Relaxed structures: Fm-3m SrS(100) on P-4m2 CdZnTe2(100) [zincblende (110)]

3 cells of SrS(100) on 2 of CdZnTe2(100), with [011] along [010]; the film is strained by +4.0% and −0.1% in the plane and −0.5% along its normal. The learned potential PET-MAD placed the film on the substrate, for up to three pairs of terminations. DFT then relaxed up to 6 Å on each side of the interface, with the rest of the substrate held and the rest of the film rigid, and the same atoms of each slab alone.

The interface (10 Cd, 18 S, 18 Sr, 20 Te and 10 Zn atoms), relaxed in r2SCAN+rVV10:
76
Lattice="4.4305 0 0 0 12.7613 0 0 0 51.2" pbc="T T F"
Te 4.429 1.645 6.534
Te 4.429 8.025 6.534
Zn 2.212 2.778 7.323
Zn 2.212 9.159 7.323
Cd 0.002 0.088 8.878
Cd 0.002 6.468 8.878
Te 2.215 4.718 9.047
Te 2.215 11.098 9.047
Te 0 1.727 11.202
Zn 2.215 3.19 11.202
Te 0 8.108 11.202
Zn 2.215 9.571 11.202
Cd 0 0 13.418
Te 2.215 4.653 13.418
Cd 0 6.381 13.418
Te 2.215 11.034 13.418
Te 0 1.727 15.633
Zn 2.215 3.19 15.633
Te 0 8.108 15.633
Zn 2.215 9.571 15.633
Cd 0 0 17.848
Te 2.215 4.653 17.848
Cd 0 6.381 17.848
Te 2.215 11.034 17.848
Te 0 1.727 20.063
Zn 2.215 3.19 20.063
Te 0 8.108 20.063
Zn 2.215 9.571 20.063
Te 2.216 4.743 22.183
Cd 0.001 12.728 22.243
Te 2.216 11.002 22.284
Cd 0 6.475 22.383
Zn 2.219 3.258 24.333
Te 0.003 1.788 24.396
Zn 2.217 9.531 24.499
Te 0.002 8.074 24.702
Cd 0.005 12.436 26.123
Te 2.221 4.61 26.514
Te 2.22 10.956 26.751
Cd 0.006 6.236 26.963
S 0.009 6.605 29.529
Sr 2.225 4.237 29.723
Sr 2.225 8.792 29.702
Sr 2.224 0.098 29.802
S 0.009 2.193 29.755
S 0.009 10.785 29.878
Sr 0.009 2.233 32.717
S 2.224 4.402 32.682
Sr 0.009 6.513 32.678
S 2.224 8.597 32.683
S 2.224 0.129 32.751
Sr 0.009 10.758 32.753
Sr 2.224 0.119 35.703
S 0.009 2.246 35.703
Sr 2.224 4.373 35.703
S 0.009 6.5 35.703
Sr 2.224 8.627 35.703
S 0.009 10.754 35.703
S 2.224 0.119 38.702
Sr 0.009 2.246 38.702
S 2.224 4.373 38.702
Sr 0.009 6.5 38.702
S 2.224 8.627 38.702
Sr 0.009 10.754 38.702
Sr 2.23 0.124 41.705
S 0.011 2.249 41.691
Sr 2.23 4.377 41.705
S 0.011 6.503 41.691
Sr 2.23 8.631 41.705
S 0.011 10.757 41.691
Sr 0.011 2.248 44.624
Sr 0.011 6.502 44.624
Sr 0.011 10.756 44.624
S 2.226 0.122 44.672
S 2.226 4.376 44.672
S 2.226 8.63 44.672

The strained slab of Fm-3m SrS(100) alone (18 S and 18 Sr atoms), relaxed in r2SCAN+rVV10:
36
Lattice="4.4305 0 0 0 12.7613 0 0 0 28" pbc="T T F"
S 0.011 2.237 6.528
S 0.012 6.489 6.531
S 0.011 10.745 6.527
Sr 2.226 0.107 6.578
Sr 2.228 4.361 6.577
Sr 2.228 8.616 6.577
S 2.224 0.11 9.515
Sr 0.013 2.236 9.498
S 2.225 4.365 9.514
Sr 0.01 6.49 9.498
S 2.224 8.616 9.515
Sr 0.011 10.743 9.498
Sr 2.225 0.108 12.504
S 0.009 2.235 12.504
Sr 2.225 4.362 12.504
S 0.009 6.489 12.504
Sr 2.225 8.616 12.504
S 0.009 10.742 12.504
S 2.225 0.108 15.502
Sr 0.009 2.235 15.502
S 2.225 4.362 15.502
Sr 0.009 6.489 15.502
S 2.225 8.616 15.502
Sr 0.009 10.742 15.502
Sr 2.231 0.112 18.506
S 0.011 2.238 18.491
Sr 2.231 4.366 18.506
S 0.011 6.492 18.491
Sr 2.231 8.62 18.506
S 0.011 10.746 18.491
Sr 0.012 2.237 21.424
Sr 0.012 6.491 21.424
Sr 0.012 10.745 21.424
S 2.226 0.111 21.473
S 2.226 4.365 21.473
S 2.226 8.618 21.473

The interface (10 Cd, 18 S, 18 Sr, 20 Te and 10 Zn atoms), relaxed in r2SCAN+rVV10:
76
Lattice="4.4305 0 0 0 12.7613 0 0 0 51.2" pbc="T T F"
Te 2.211 4.465 6.6
Te 2.211 10.846 6.6
Cd 4.427 5.92 7.319
Cd 4.427 12.3 7.319
Zn 2.213 3.23 8.905
Zn 2.213 9.61 8.905
Te 4.428 1.747 8.965
Te 4.428 8.128 8.965
Cd 0 0 11.169
Te 2.215 4.653 11.169
Cd 0 6.381 11.169
Te 2.215 11.034 11.169
Te 0 1.727 13.384
Zn 2.215 3.19 13.384
Te 0 8.108 13.384
Zn 2.215 9.571 13.384
Cd 0 0 15.599
Te 2.215 4.653 15.599
Cd 0 6.381 15.599
Te 2.215 11.034 15.599
Te 0 1.727 17.814
Zn 2.215 3.19 17.814
Te 0 8.108 17.814
Zn 2.215 9.571 17.814
Cd 0 0 20.03
Te 2.215 4.653 20.03
Cd 0 6.381 20.03
Te 2.215 11.034 20.03
Te 4.427 1.786 22.195
Zn 2.213 9.513 22.169
Zn 2.212 3.26 22.343
Te 4.429 8.062 22.26
Te 2.213 11.066 24.303
Cd 4.429 0.023 24.357
Cd 4.427 6.267 24.432
Te 2.212 4.597 24.663
Zn 2.208 9.116 25.974
Te 4.421 1.649 26.571
Te 4.423 8.013 26.735
Zn 2.205 2.973 27.061
S 2.204 3.547 29.352
Sr 4.418 5.744 29.581
Sr 4.417 1.156 29.712
Sr 4.418 9.81 29.735
S 2.202 11.905 29.732
S 2.203 7.722 29.814
S 4.416 1.358 32.641
Sr 2.201 3.463 32.614
S 4.417 5.529 32.595
Sr 2.201 7.696 32.683
S 4.416 9.827 32.693
Sr 2.201 11.928 32.672
Sr 4.416 1.316 35.643
S 2.201 3.443 35.643
Sr 4.416 5.57 35.643
S 2.201 7.696 35.643
Sr 4.416 9.823 35.643
S 2.201 11.95 35.643
S 4.416 1.316 38.641
Sr 2.201 3.443 38.641
S 4.416 5.57 38.641
Sr 2.201 7.696 38.641
S 4.416 9.823 38.641
Sr 2.201 11.95 38.641
Sr 4.422 1.32 41.645
S 2.202 3.446 41.63
Sr 4.422 5.574 41.645
S 2.202 7.7 41.63
Sr 4.422 9.828 41.645
S 2.202 11.954 41.63
S 4.418 1.319 44.612
Sr 2.203 3.445 44.563
S 4.418 5.573 44.612
Sr 2.203 7.699 44.563
S 4.418 9.826 44.612
Sr 2.203 11.952 44.563
